Relaxed point defects in HfZrN2 (R-3m)

Each is one defect in a periodic cell, named by the atoms that it adds and removes. Nearby atoms may have rearranged, and its site needn't be the most stable one. Unless it was free, the lattice is the bulk crystal's, which may come from another functional.

One interstitial F atom (FHf16N32Zr16), relaxed in PBEsol with the lattice free:
65
Lattice="-6.4266 -3.7104 -5.2708 0 -7.4208 5.2708 -6.4266 3.7104 5.2708" pbc="T T T"
Zr -7.925 -4.699 -2.6
N -6.415 -9.272 -1.279
N -8.031 -6.482 -1.279
N -4.806 -6.5 -1.266
N -6.434 -3.716 -1.279
N -3.21 -3.72 -1.279
N -11.233 -0.935 -1.279
N -8.04 -0.935 -1.279
N -4.807 -0.923 -1.262
N -1.613 -0.923 -1.262
N -9.636 -3.711 -1.051
Hf -8.015 -8.334 -0.02
Hf -9.636 -5.574 0.019
Hf -6.414 -5.571 -0.005
Hf -11.25 -2.779 0.019
Hf -8.023 -2.779 0.019
Hf -4.822 -2.804 -0.02
N -7.842 -10.096 1.19
N -3.21 -2.073 1.19
N -6.417 -7.419 1.262
N -8.026 -4.641 1.272
N -4.816 -4.645 1.262
N -9.636 -1.852 1.272
N -6.413 -1.85 1.268
F -3.21 -0.001 1.991
Zr -6.399 -9.263 2.632
Zr -11.237 -6.487 2.638
Zr -8.036 -6.487 2.638
Zr -4.81 -6.498 2.626
Zr -12.84 -3.709 2.638
Zr -6.432 -3.709 2.638
Zr -3.21 -3.739 2.632
Zr -11.24 -0.937 2.638
Zr -8.033 -0.937 2.638
Zr -9.636 -9.156 2.671
Zr -9.636 -3.711 2.651
Zr -4.921 -0.989 2.671
N -9.636 -5.554 4.004
N -6.431 -5.562 3.992
N -3.21 -5.577 4.009
N -8.04 -2.79 4.004
N -4.816 -2.772 3.992
N -6.412 -0.006 3.992
Hf -3.21 -7.421 5.172
Hf -12.829 -7.417 5.25
Hf -9.636 -7.411 5.266
Hf -6.444 -7.417 5.25
Hf -11.226 -4.629 5.259
Hf -8.046 -4.629 5.259
Hf -4.831 -4.623 5.25
Hf -9.636 -1.875 5.259
Hf -6.432 -1.861 5.266
Hf -8.024 0.906 5.25
N -11.238 -6.49 6.533
N -8.035 -6.49 6.533
N -5.004 -6.385 6.461
N -9.636 -3.711 6.526
N -6.429 -3.708 6.533
N -3.21 -3.722 6.538
N -8.03 -0.935 6.533
N -4.82 -0.93 6.543
N -6.433 1.86 6.538
Zr -9.636 -5.559 7.896
Zr -6.447 -5.552 7.903
Zr -8.036 -2.787 7.896
